Relaxed crystal structures

AgTaO3 (Im-3), relaxed in r2SCAN:
{"group": "Im-3", "cell": {"a": 7.858}, "sites": [["Ag", "2a", 0, 0, 0], ["Ag", "6b", 0, 0.5, 0.5], ["Ta", "8c", 0.25, 0.25, 0.25], ["O", "24g", 0, 0.2754, 0.2202]]}

AgSbO3 (Im-3), relaxed in r2SCAN:
{"group": "Im-3", "cell": {"a": 7.823}, "sites": [["Ag", "2a", 0, 0, 0], ["Ag", "6b", 0, 0.5, 0.5], ["Sb", "8c", 0.25, 0.25, 0.25], ["O", "24g", 0, 0.2822, 0.2109]]}

AgNbO3 (Im-3), relaxed in r2SCAN:
{"group": "Im-3", "cell": {"a": 7.855}, "sites": [["Ag", "2a", 0, 0, 0], ["Ag", "6b", 0, 0.5, 0.5], ["Nb", "8c", 0.25, 0.25, 0.25], ["O", "24g", 0, 0.2779, 0.2169]]}

AgTiO3 (Im-3), relaxed in r2SCAN:
{"group": "Im-3", "cell": {"a": 7.567}, "sites": [["Ag", "2a", 0, 0, 0], ["Ag", "6b", 0, 0.5, 0.5], ["Ti", "8c", 0.25, 0.25, 0.25], ["O", "24g", 0, 0.2982, 0.192]]}

AgPbO3 (Im-3), relaxed in r2SCAN:
{"group": "Im-3", "cell": {"a": 8.15}, "sites": [["Ag", "2a", 0, 0, 0], ["Ag", "6b", 0, 0.5, 0.5], ["Pb", "8c", 0.25, 0.25, 0.25], ["O", "24g", 0, 0.3157, 0.171]]}

AgRhO3 (Im-3), relaxed in PBE:
{"group": "Im-3", "cell": {"a": 7.645}, "sites": [["Ag", "2a", 0, 0, 0], ["Ag", "6b", 0, 0.5, 0.5], ["Rh", "8c", 0.25, 0.25, 0.25], ["O", "24g", 0, 0.3009, 0.1796]]}

Ag5Bi3O12 (R-3), relaxed in r2SCAN:
{"group": "R-3", "cell": {"a": 11.508, "c": 7.061}, "sites": [["Ag", "3a", 0, 0, 0], ["Ag", "9e", 0.5, 0, 0], ["Ag", "3b", 0, 0, 0.5], ["Bi", "9d", 0.5, 0, 0.5], ["O", "18f", 0.1682, 0.0116, 0.3279], ["O", "18f", 0.9515, 0.2146, 0.9022]]}

AgNbO3 (R3), relaxed in r2SCAN:
{"group": "R3", "cell": {"a": 11.154, "c": 6.833}, "sites": [["Ag", "3a", 0, 0, 0.016], ["Ag", "9b", 0.0052, 0.514, 0.0151], ["Nb", "3a", 0, 0, 0.5244], ["Nb", "9b", 0.0002, 0.4951, 0.5237], ["O", "9b", 0.0213, 0.7632, 0.0356], ["O", "9b", 0.0521, 0.8865, 0.6642], ["O", "9b", 0.0971, 0.4084, 0.6202], ["O", "9b", 0.164, 0.0505, 0.3232]]}
